Relaxed structures: TaNb11

Biaxial strain was applied to TaNb11 in the (010) plane. Positive strain is tensile. Indices refer to the conventional cell of the ordered crystal (Immm). On the cubic axes of the simpler crystal in which Nb and Ta aren't told apart, (010) is of the type {110}. The atoms and the rest of the lattice relaxed, so that the only stress is the imposed one.

TaNb11 (Immm), relaxed in PBEsol (GPAW):
{"group": "Immm", "cell": {"a": 4.636, "b": 9.253, "c": 9.771}, "sites": [["Nb", "2d", 0, 0.5, 0], ["Nb", "4h", 0, 0.2527, 0.5], ["Nb", "4i", 0, 0, 0.3329], ["Nb", "4j", 0, 0.5, 0.3323], ["Nb", "8l", 0, 0.2512, 0.1668], ["Ta", "2a", 0, 0, 0]]}

TaNb11 (Immm), -1% biaxial strain in the (010) plane, relaxed in r2SCAN (VASP):
{"group": "Immm", "cell": {"a": 4.615, "b": 9.507, "c": 9.772}, "sites": [["Nb", "2d", 0, 0.5, 0], ["Nb", "4h", 0, 0.2533, 0.5], ["Nb", "4i", 0, 0, 0.3328], ["Nb", "4j", 0, 0.5, 0.3318], ["Nb", "8l", 0, 0.251, 0.1665], ["Ta", "2a", 0, 0, 0]]}

TaNb11 (Immm), -1% biaxial strain in the (010) plane, relaxed in PBEsol (GPAW):
{"group": "Immm", "cell": {"a": 4.59, "b": 9.39, "c": 9.673}, "sites": [["Nb", "2d", 0, 0.5, 0], ["Nb", "4h", 0, 0.2528, 0.5], ["Nb", "4i", 0, 0, 0.333], ["Nb", "4j", 0, 0.5, 0.332], ["Nb", "8l", 0, 0.2511, 0.1667], ["Ta", "2a", 0, 0, 0]]}

TaNb11 (Immm), -0.5% biaxial strain in the (010) plane, relaxed in r2SCAN (VASP):
{"group": "Immm", "cell": {"a": 4.638, "b": 9.447, "c": 9.821}, "sites": [["Nb", "2d", 0, 0.5, 0], ["Nb", "4h", 0, 0.2534, 0.5], ["Nb", "4i", 0, 0, 0.3328], ["Nb", "4j", 0, 0.5, 0.332], ["Nb", "8l", 0, 0.2511, 0.1666], ["Ta", "2a", 0, 0, 0]]}

TaNb11 (Immm), -0.5% biaxial strain in the (010) plane, relaxed in PBEsol (GPAW):
{"group": "Immm", "cell": {"a": 4.613, "b": 9.324, "c": 9.722}, "sites": [["Nb", "2d", 0, 0.5, 0], ["Nb", "4h", 0, 0.2528, 0.5], ["Nb", "4i", 0, 0, 0.333], ["Nb", "4j", 0, 0.5, 0.3321], ["Nb", "8l", 0, 0.2512, 0.1667], ["Ta", "2a", 0, 0, 0]]}

TaNb11 (Immm), +0.5% biaxial strain in the (010) plane, relaxed in r2SCAN (VASP):
{"group": "Immm", "cell": {"a": 4.685, "b": 9.313, "c": 9.92}, "sites": [["Nb", "2d", 0, 0.5, 0], ["Nb", "4h", 0, 0.2534, 0.5], ["Nb", "4i", 0, 0, 0.3327], ["Nb", "4j", 0, 0.5, 0.3323], ["Nb", "8l", 0, 0.2513, 0.1667], ["Ta", "2a", 0, 0, 0]]}

TaNb11 (Immm), +0.5% biaxial strain in the (010) plane, relaxed in PBEsol (GPAW):
{"group": "Immm", "cell": {"a": 4.659, "b": 9.191, "c": 9.82}, "sites": [["Nb", "2d", 0, 0.5, 0], ["Nb", "4h", 0, 0.2525, 0.5], ["Nb", "4i", 0, 0, 0.3328], ["Nb", "4j", 0, 0.5, 0.3325], ["Nb", "8l", 0, 0.2512, 0.1669], ["Ta", "2a", 0, 0, 0]]}

TaNb11 (Immm), +1% biaxial strain in the (010) plane, relaxed in r2SCAN (VASP):
{"group": "Immm", "cell": {"a": 4.708, "b": 9.246, "c": 9.969}, "sites": [["Nb", "2d", 0, 0.5, 0], ["Nb", "4h", 0, 0.2531, 0.5], ["Nb", "4i", 0, 0, 0.3326], ["Nb", "4j", 0, 0.5, 0.3325], ["Nb", "8l", 0, 0.2513, 0.1667], ["Ta", "2a", 0, 0, 0]]}

TaNb11 (Immm), +1% biaxial strain in the (010) plane, relaxed in PBEsol (GPAW):
{"group": "Immm", "cell": {"a": 4.682, "b": 9.123, "c": 9.868}, "sites": [["Nb", "2d", 0, 0.5, 0], ["Nb", "4h", 0, 0.2524, 0.5], ["Nb", "4i", 0, 0, 0.3327], ["Nb", "4j", 0, 0.5, 0.3326], ["Nb", "8l", 0, 0.2512, 0.1669], ["Ta", "2a", 0, 0, 0]]}

TaNb11 (Immm), +1% biaxial strain in the (010) plane, other dimensions held, relaxed in r2SCAN (VASP):
{"group": "Immm", "cell": {"a": 4.708, "b": 9.384, "c": 9.969}, "sites": [["Nb", "2d", 0, 0.5, 0], ["Nb", "4h", 0, 0.2536, 0.5], ["Nb", "4i", 0, 0, 0.3326], ["Nb", "4j", 0, 0.5, 0.3324], ["Nb", "8l", 0, 0.2512, 0.1666], ["Ta", "2a", 0, 0, 0]]}

TaNb11 (Immm), +1% biaxial strain in the (010) plane, other dimensions held, relaxed in PBEsol (GPAW):
{"group": "Immm", "cell": {"a": 4.682, "b": 9.254, "c": 9.868}, "sites": [["Nb", "2d", 0, 0.5, 0], ["Nb", "4h", 0, 0.2527, 0.5], ["Nb", "4i", 0, 0, 0.3328], ["Nb", "4j", 0, 0.5, 0.3325], ["Nb", "8l", 0, 0.2512, 0.1668], ["Ta", "2a", 0, 0, 0]]}
